Relaxed structures: Pnnm RuSb2(110) on P21/c Ca3WO6(010)

3 cells of RuSb2(110) on 2 of Ca3WO6(010), with [1-11] along [001]; the film is strained by +2.0% and +0.2% in the plane and −0.3% along its normal. The learned potential PET-MAD placed the film on the substrate, for up to three pairs of terminations. DFT then relaxed up to 6 Å on each side of the interface, with the rest of the substrate held and the rest of the film rigid, and the same atoms of each slab alone.

The interface (42 Ca, 84 O, 30 Ru, 60 Sb and 14 W atoms), relaxed in r2SCAN+rVV10:
230
Lattice="5.4691 7.967 0 -5.5671 7.967 0 0 0 56" pbc="T T F"
O 0.606 3.938 6.952
O -4.338 8.17 7.04
O 1.181 8.17 7.04
O 0.557 11.905 6.952
O -2.255 9.738 7.489
O 3.264 9.738 7.489
Ca 2.671 3.963 7.629
Ca 2.622 11.93 7.629
Ca 0.148 5.954 7.675
Ca 0.099 13.921 7.675
Ca -0.004 2.08 7.941
Ca -0.053 10.047 7.941
O -3.104 6.21 8.117
O 2.414 6.21 8.117
W -2.885 8.122 8.138
W 2.633 8.122 8.138
O -1.1 7.691 8.665
O 4.418 7.691 8.665
O -1.005 4.571 9.229
O -1.054 12.538 9.229
O 1.608 3.686 9.746
O -3.63 8.54 9.719
O 1.888 8.54 9.719
O 1.559 11.653 9.746
O -0.615 2.21 10.37
O -0.664 10.177 10.37
Ca -2.704 5.79 10.465
Ca 2.814 5.791 10.465
W -0.005 3.988 10.716
W -0.054 11.956 10.716
Ca -0.116 8.006 10.76
Ca 5.402 8.006 10.76
O 0.58 5.817 11.034
O 0.531 13.784 11.034
Ca -2.862 10.164 11.185
Ca 2.656 10.164 11.185
O -1.567 4.345 11.825
O -1.616 12.312 11.825
O -1.887 7.401 12.064
O 3.631 7.401 12.064
O 0.896 3.417 12.366
O 0.847 11.384 12.366
O -4.381 8.371 12.652
O 1.137 8.371 12.652
Ca -0.129 6.024 13.32
Ca -0.178 13.991 13.32
O -2.18 9.762 13.356
O 3.338 9.762 13.356
Ca -2.784 3.983 13.667
Ca 2.735 3.984 13.667
W -2.808 7.967 13.667
W 2.71 7.967 13.667
Ca 0.08 1.944 14.015
O -3.436 6.172 13.979
O 2.082 6.172 13.979
Ca 0.031 9.911 14.015
O -1.235 7.563 14.683
O 4.283 7.563 14.683
O -0.945 4.55 14.969
O -0.994 12.517 14.969
O -3.729 8.534 15.271
O 1.789 8.534 15.271
O 1.548 3.579 15.557
O 1.5 11.546 15.557
Ca -2.703 5.927 16.226
Ca 2.815 5.927 16.226
O -0.653 2.189 16.262
O -0.702 10.156 16.262
Ca 0 0 16.573
W -0.024 3.984 16.573
Ca -0.049 7.967 16.573
W -0.074 11.951 16.573
O 0.604 5.778 16.884
Ca -2.913 10.007 16.921
Ca 2.605 10.007 16.921
O 0.555 13.745 16.884
O -1.597 4.388 17.589
O -1.647 12.355 17.589
O -1.887 7.401 17.875
O 3.631 7.401 17.875
O 0.896 3.417 18.177
O 0.847 11.384 18.177
O -4.381 8.371 18.463
O 1.137 8.371 18.463
Ca -0.129 6.024 19.131
Ca -0.178 13.991 19.131
O -2.18 9.762 19.168
O 3.338 9.762 19.168
Ca -2.784 3.983 19.479
Ca 2.735 3.984 19.479
W -2.808 7.967 19.479
W 2.71 7.967 19.479
Ca 0.08 1.944 19.827
O -3.436 6.172 19.79
O 2.082 6.172 19.79
Ca 0.031 9.911 19.827
O -1.235 7.563 20.495
O 4.283 7.563 20.495
O -0.945 4.55 20.781
O -0.994 12.517 20.781
O 1.774 8.601 21.04
O -3.734 8.568 21.079
O 1.531 3.634 21.348
O 1.506 11.615 21.38
O -0.716 2.189 22.02
Ca -2.742 5.776 21.985
Ca 2.779 5.783 21.981
O -0.594 10.119 22.15
Ca 0.074 7.91 22.337
W -0.052 3.942 22.435
Ca -5.542 7.999 22.388
W -0.09 11.965 22.412
Ca -2.865 10.139 22.642
O 0.486 13.78 22.689
O 0.592 5.731 22.794
Ca 2.59 10.119 22.764
O 3.401 7.597 23.248
O -1.708 12.228 23.366
O -1.599 4.338 23.499
O -1.877 7.372 23.457
O 0.878 3.211 23.898
O 0.904 11.53 24.022
O 1.038 8.395 24.415
O -4.453 8.147 24.465
O -2.467 9.719 24.901
W -2.67 7.812 25.012
W 2.803 7.822 24.958
O 3.252 9.721 25.049
Ca 0.105 13.762 24.996
Ca -0.057 6.054 25.07
O 2.137 6.141 25.32
Ca -0.288 10.044 25.399
Ca 2.399 3.903 25.522
O -3.16 6.099 25.58
Ca -2.504 3.909 25.691
Ca -0.05 1.658 25.814
O 4.403 7.506 25.806
O -1.21 7.826 26.114
O -1.088 12.207 26.157
O -0.103 4.043 26.463
Sb 2.52 7.985 27.952
Sb -1.07 13.163 27.952
Sb 0.966 10.699 28.137
Sb 0.161 4.182 28.555
Sb -3.45 9.516 28.585
Sb -1.555 6.883 28.977
Ru 2.35 5.771 29.45
Ru -0.454 1.719 29.583
Ru -2.339 4.372 29.595
Ru 0.496 8.422 29.643
Ru -1.305 11.081 29.589
Ru -4.103 7.114 29.65
Sb 4.395 7.268 30.439
Sb 2.59 9.907 30.503
Sb 0.694 12.642 30.505
Sb 2.79 4.104 31.554
Sb 0.977 6.722 31.595
Sb -0.907 9.453 31.629
Sb 0.469 2.407 31.953
Sb -1.372 5.047 31.985
Sb -3.226 7.749 32.001
Sb 4.342 7.219 33.271
Sb 2.486 9.874 33.271
Sb 0.631 12.53 33.271
Ru -0.928 3.405 34.047
Ru -2.784 6.06 34.047
Ru 1.807 7.388 34.046
Ru -4.639 8.716 34.047
Ru -0.049 10.043 34.046
Ru -1.904 12.699 34.046
Sb 1.13 4.902 34.82
Sb -0.726 7.558 34.82
Sb -2.582 10.213 34.82
Sb -0.465 1.759 36.083
Sb -2.321 4.414 36.083
Sb -4.176 7.07 36.083
Sb 2.695 8.012 36.449
Sb 0.839 10.667 36.449
Sb -1.016 13.323 36.449
Sb 1.104 4.871 37.71
Sb -0.751 7.527 37.71
Sb -2.607 10.182 37.71
Ru 0.425 2.384 38.485
Ru -1.431 5.04 38.485
Ru 3.159 6.368 38.486
Ru -3.286 7.696 38.485
Ru 1.304 9.024 38.486
Ru -0.552 11.68 38.486
Sb 5.217 7.866 39.26
Sb 3.361 10.522 39.26
Sb 1.506 13.177 39.26
Sb 1.767 7.378 40.523
Sb -0.089 10.034 40.523
Sb -1.945 12.69 40.523
Sb 1.313 3.008 40.889
Sb -0.543 5.664 40.889
Sb -2.398 8.32 40.889
Sb 5.192 7.835 42.15
Sb 3.336 10.49 42.15
Sb 1.48 13.146 42.15
Ru -0.078 4.021 42.926
Ru -1.934 6.676 42.926
Ru 2.657 8.004 42.925
Ru -3.789 9.332 42.926
Ru 0.801 10.66 42.925
Ru -1.055 13.315 42.925
Sb 1.979 5.518 43.699
Sb 0.124 8.174 43.699
Sb -1.732 10.83 43.699
Sb 0.353 2.347 44.965
Sb -1.502 5.003 44.965
Sb -3.358 7.659 44.965
Sb 3.503 8.628 45.364
Sb 1.647 11.283 45.364
Sb -0.209 13.939 45.364
Sb 1.89 5.453 46.542
Sb 0.034 8.108 46.542
Sb -1.821 10.764 46.542
Ru 1.227 2.988 47.327
Ru -0.629 5.644 47.327
Ru -2.484 8.3 47.327
Ru 3.976 6.987 47.421
Ru 2.12 9.642 47.421
Ru 0.265 12.298 47.421
Sb -1.294 3.185 48.077
Sb -3.149 5.841 48.077
Sb -5.005 8.497 48.077
Sb 1.887 7.495 49.036
Sb 0.031 10.151 49.036
Sb -1.825 12.807 49.036

The strained slab of Pnnm RuSb2(110) alone (30 Ru and 60 Sb atoms), relaxed in r2SCAN+rVV10:
90
Lattice="5.4691 7.967 0 -5.5671 7.967 0 0 0 34.56" pbc="T T F"
Sb 2.575 7.881 6.787
Sb 0.72 10.537 6.787
Sb -1.132 13.195 6.79
Sb 0.284 4.207 7.664
Sb -1.573 6.863 7.665
Sb -3.428 9.518 7.664
Ru -0.383 1.753 8.434
Ru -2.239 4.407 8.434
Ru 2.337 5.733 8.354
Ru -4.096 7.063 8.434
Ru 0.48 8.388 8.354
Ru -1.374 11.044 8.354
Sb 4.431 7.269 9.226
Sb 2.576 9.924 9.225
Sb 0.721 12.579 9.226
Sb 0.962 6.747 10.408
Sb -0.894 9.403 10.409
Sb -2.749 12.059 10.408
Sb 0.487 2.395 10.802
Sb -1.369 5.05 10.802
Sb -3.225 7.706 10.802
Sb 4.34 7.2 12.065
Sb 2.484 9.856 12.065
Sb 0.628 12.512 12.065
Ru -0.93 3.386 12.841
Ru -2.786 6.042 12.841
Ru 1.805 7.37 12.84
Ru -4.642 8.698 12.841
Ru -0.051 10.025 12.84
Ru -1.907 12.681 12.84
Sb 1.127 4.884 13.614
Sb -0.728 7.54 13.614
Sb -2.584 10.195 13.614
Sb -0.468 1.741 14.877
Sb -2.323 4.396 14.877
Sb -4.179 7.052 14.877
Sb 2.693 7.993 15.243
Sb 0.837 10.649 15.243
Sb -1.019 13.305 15.243
Sb 1.102 4.853 16.504
Sb -0.754 7.509 16.504
Sb -2.61 10.164 16.504
Ru 0.423 2.366 17.279
Ru -1.433 5.022 17.279
Ru 3.157 6.35 17.28
Ru -3.289 7.678 17.279
Ru 1.301 9.006 17.28
Ru -0.554 11.661 17.28
Sb 5.215 7.848 18.054
Sb 3.359 10.503 18.054
Sb 1.503 13.159 18.054
Sb 1.764 7.36 19.317
Sb -0.092 10.016 19.317
Sb -1.947 12.671 19.317
Sb 1.311 2.99 19.683
Sb -0.545 5.646 19.683
Sb -2.401 8.301 19.683
Sb 5.189 7.817 20.944
Sb 3.333 10.472 20.944
Sb 1.478 13.128 20.944
Ru -0.081 4.002 21.72
Ru -1.936 6.658 21.72
Ru 2.654 7.986 21.719
Ru -3.792 9.314 21.72
Ru 0.799 10.641 21.719
Ru -1.057 13.297 21.719
Sb 1.977 5.5 22.493
Sb 0.121 8.156 22.493
Sb -1.735 10.811 22.493
Sb 0.351 2.329 23.759
Sb -1.505 4.985 23.759
Sb -3.361 7.641 23.759
Sb 3.5 8.609 24.158
Sb 1.645 11.265 24.158
Sb -0.211 13.921 24.158
Sb 1.888 5.434 25.336
Sb 0.032 8.09 25.336
Sb -1.824 10.746 25.336
Ru 1.225 2.97 26.121
Ru -0.631 5.626 26.121
Ru -2.487 8.281 26.121
Ru 3.974 6.969 26.215
Ru 2.118 9.624 26.215
Ru 0.262 12.28 26.215
Sb -1.296 3.167 26.871
Sb -3.152 5.823 26.871
Sb -5.008 8.478 26.871
Sb 1.884 7.477 27.83
Sb 0.029 10.133 27.83
Sb -1.827 12.788 27.83

The interface (42 Ca, 84 O, 30 Ru, 60 Sb and 14 W atoms), relaxed in r2SCAN+rVV10:
230
Lattice="5.4691 7.967 0 -5.5671 7.967 0 0 0 56" pbc="T T F"
O -1.769 7.2 6.797
O 3.749 7.2 6.797
O -4.421 8.273 7.317
O 1.097 8.273 7.317
O -2.166 9.749 7.94
O 3.352 9.749 7.94
Ca -0.033 6.349 8.08
W -2.775 7.961 8.056
W 2.743 7.961 8.056
Ca -0.083 14.316 8.08
Ca -2.67 3.916 8.386
Ca -2.719 11.883 8.386
O -3.375 6.034 8.49
O 2.144 6.034 8.49
Ca 0.05 1.694 8.777
Ca 0.001 9.661 8.777
O -0.809 4.478 9.403
O -1.287 7.63 9.373
O 4.231 7.63 9.373
O -0.858 12.445 9.403
O -3.789 8.348 9.887
O 1.729 8.349 9.887
O 1.512 3.42 10.067
O 1.463 11.387 10.067
Ca -2.743 6.134 10.71
Ca 2.775 6.134 10.71
O -0.697 2.172 10.906
O -0.746 10.14 10.906
W -0.03 3.963 11.14
W -0.079 11.93 11.14
Ca -0.06 7.935 11.207
Ca -0.109 15.902 11.207
O 0.619 5.74 11.424
Ca -2.952 9.872 11.444
Ca 2.566 9.872 11.444
O 0.57 13.707 11.424
O -1.601 4.434 12.075
O -1.65 12.401 12.075
O -1.887 7.401 12.44
O 3.631 7.401 12.44
O 0.896 3.417 12.742
O 0.847 11.384 12.742
O -4.381 8.371 13.028
O 1.137 8.371 13.028
Ca -0.129 6.024 13.696
O -2.18 9.762 13.733
O 3.338 9.762 13.733
Ca -0.178 13.991 13.696
Ca -2.784 3.983 14.044
Ca 2.735 3.984 14.044
W -2.808 7.967 14.044
W 2.71 7.967 14.044
Ca 0.08 1.944 14.391
O -3.436 6.172 14.355
O 2.082 6.172 14.355
Ca 0.031 9.911 14.391
O -1.235 7.563 15.059
O 4.283 7.563 15.059
O -0.945 4.55 15.346
O -0.994 12.517 15.346
O -3.729 8.534 15.648
O 1.789 8.534 15.648
O 1.548 3.579 15.934
O 1.5 11.546 15.934
O -0.653 2.189 16.638
Ca -2.703 5.927 16.602
Ca 2.815 5.927 16.602
O -0.702 10.156 16.638
Ca 0 0 16.95
W -0.024 3.984 16.95
Ca -0.049 7.967 16.95
W -0.074 11.951 16.95
O 0.604 5.778 17.261
Ca -2.913 10.007 17.297
Ca 2.605 10.007 17.297
O 0.555 13.745 17.261
O -1.597 4.388 17.965
O -1.647 12.355 17.965
O -1.887 7.401 18.251
O 3.631 7.401 18.251
O 0.896 3.417 18.553
O 0.847 11.384 18.553
O -4.381 8.371 18.839
O 1.137 8.371 18.839
Ca -0.129 6.024 19.507
O -2.18 9.762 19.544
O 3.338 9.762 19.544
Ca -0.178 13.991 19.507
Ca -2.784 3.983 19.855
Ca 2.735 3.984 19.855
W -2.808 7.967 19.855
W 2.71 7.967 19.855
Ca 0.08 1.944 20.203
O -3.436 6.172 20.166
O 2.082 6.172 20.166
Ca 0.031 9.911 20.203
O -1.235 7.563 20.871
O 4.283 7.563 20.871
O -0.945 4.55 21.157
O -0.994 12.517 21.157
O -3.723 8.605 21.386
O 1.794 8.521 21.464
O 1.507 3.581 21.699
O 1.533 11.54 21.795
Ca -2.684 5.889 22.403
O -0.702 10.152 22.383
Ca 2.864 6.019 22.493
O -0.592 2.183 22.599
Ca -5.47 7.878 22.618
W -0.001 4.029 22.753
Ca -0.042 7.993 22.761
W -0.073 11.91 22.782
O 0.632 5.804 23.043
Ca 2.635 9.895 23.133
Ca -2.88 10.114 23.065
O 0.585 13.694 23.109
O -1.563 4.392 23.823
O -1.635 12.362 23.84
O -1.75 7.265 24.015
O 3.818 7.622 24.061
O -4.081 8.5 24.178
O 0.979 3.532 24.371
O 0.755 11.262 24.388
O 1.125 8.148 24.747
Ca -0.139 1.676 25.21
O -2.017 9.783 25.244
Ca -0.427 14.014 25.208
Ca 0.052 6.094 25.318
O 3.072 9.812 25.401
W -2.762 7.946 25.477
Ca 2.485 12.087 25.537
O -3.632 6.336 25.772
O 2.457 6.082 25.88
W 2.678 7.961 25.867
Ca -2.96 11.727 25.9
Ca 0.005 9.604 26.241
O -1.284 7.638 26.582
O 4.51 7.791 26.631
O -3.991 8.91 26.728
O 1.775 8.416 27.336
Sb -0.858 3.524 27.714
Sb -5.173 8.207 28.223
Sb 1.059 12.458 28.291
Sb -0.04 5.878 29.145
Sb -1.846 8.404 29.176
Sb 2.036 3.422 29.34
Ru -3.868 6.696 29.734
Ru -1.003 10.812 29.684
Ru -0.247 2.076 29.772
Ru -2.136 4.367 29.822
Ru 0.665 8.304 29.853
Ru 2.357 5.933 29.994
Sb 3.279 8.309 30.541
Sb 1.422 10.692 30.645
Sb -0.659 13.412 30.599
Sb -4.425 8.627 31.67
Sb -2.524 6.007 31.842
Sb -0.709 3.446 31.879
Sb -0.181 7.717 32.21
Sb -2.048 10.323 32.164
Sb 1.641 5.073 32.253
Sb 3.265 8.222 33.462
Sb 1.409 10.878 33.462
Sb -0.447 13.534 33.462
Ru -1.525 2.742 34.237
Ru -3.381 5.397 34.237
Ru 1.21 6.725 34.238
Ru -5.236 8.053 34.237
Ru -0.646 9.381 34.238
Ru -2.502 12.037 34.238
Sb 1.008 2.572 35.012
Sb -0.848 5.228 35.012
Sb -2.703 7.883 35.012
Sb 2.603 5.715 36.275
Sb 0.747 8.371 36.275
Sb -1.109 11.027 36.275
Sb 4.912 7.429 36.641
Sb 3.056 10.085 36.641
Sb 1.2 12.741 36.641
Sb 1.033 2.603 37.902
Sb -0.822 5.259 37.902
Sb -2.678 7.914 37.902
Ru 1.713 5.09 38.677
Ru -0.143 7.745 38.677
Ru 4.448 9.073 38.678
Ru -1.999 10.401 38.677
Ru 2.592 11.728 38.678
Ru 0.736 14.384 38.678
Sb 2.39 7.575 39.451
Sb 0.534 10.231 39.451
Sb -1.321 12.886 39.451
Sb -1.484 2.751 40.715
Sb -3.34 5.407 40.715
Sb -5.196 8.063 40.715
Sb 0.825 4.466 41.08
Sb -1.031 7.121 41.08
Sb -2.887 9.777 41.08
Sb 2.415 7.606 42.341
Sb 0.56 10.262 42.341
Sb -1.296 12.918 42.341
Ru 2.216 3.453 43.117
Ru 0.36 6.109 43.117
Ru 4.95 7.437 43.116
Ru -1.496 8.765 43.117
Ru 3.095 10.093 43.116
Ru 1.239 12.749 43.116
Sb 0.158 1.956 43.891
Sb -1.697 4.611 43.891
Sb -3.553 7.267 43.891
Sb 1.784 5.127 45.156
Sb -0.071 7.782 45.156
Sb -1.927 10.438 45.156
Sb 4.104 6.814 45.556
Sb 2.249 9.469 45.556
Sb 0.393 12.125 45.556
Sb 0.248 2.021 46.733
Sb -1.608 4.677 46.733
Sb -3.464 7.333 46.733
Ru 0.911 4.486 47.518
Ru -0.945 7.141 47.518
Ru -2.801 9.797 47.518
Ru 3.631 8.454 47.613
Ru 1.775 11.11 47.613
Ru -0.081 13.766 47.613
Sb 1.576 6.944 48.268
Sb -0.28 9.6 48.268
Sb -2.136 12.256 48.268
Sb -1.605 2.634 49.227
Sb -3.46 5.29 49.227
Sb -5.316 7.946 49.227
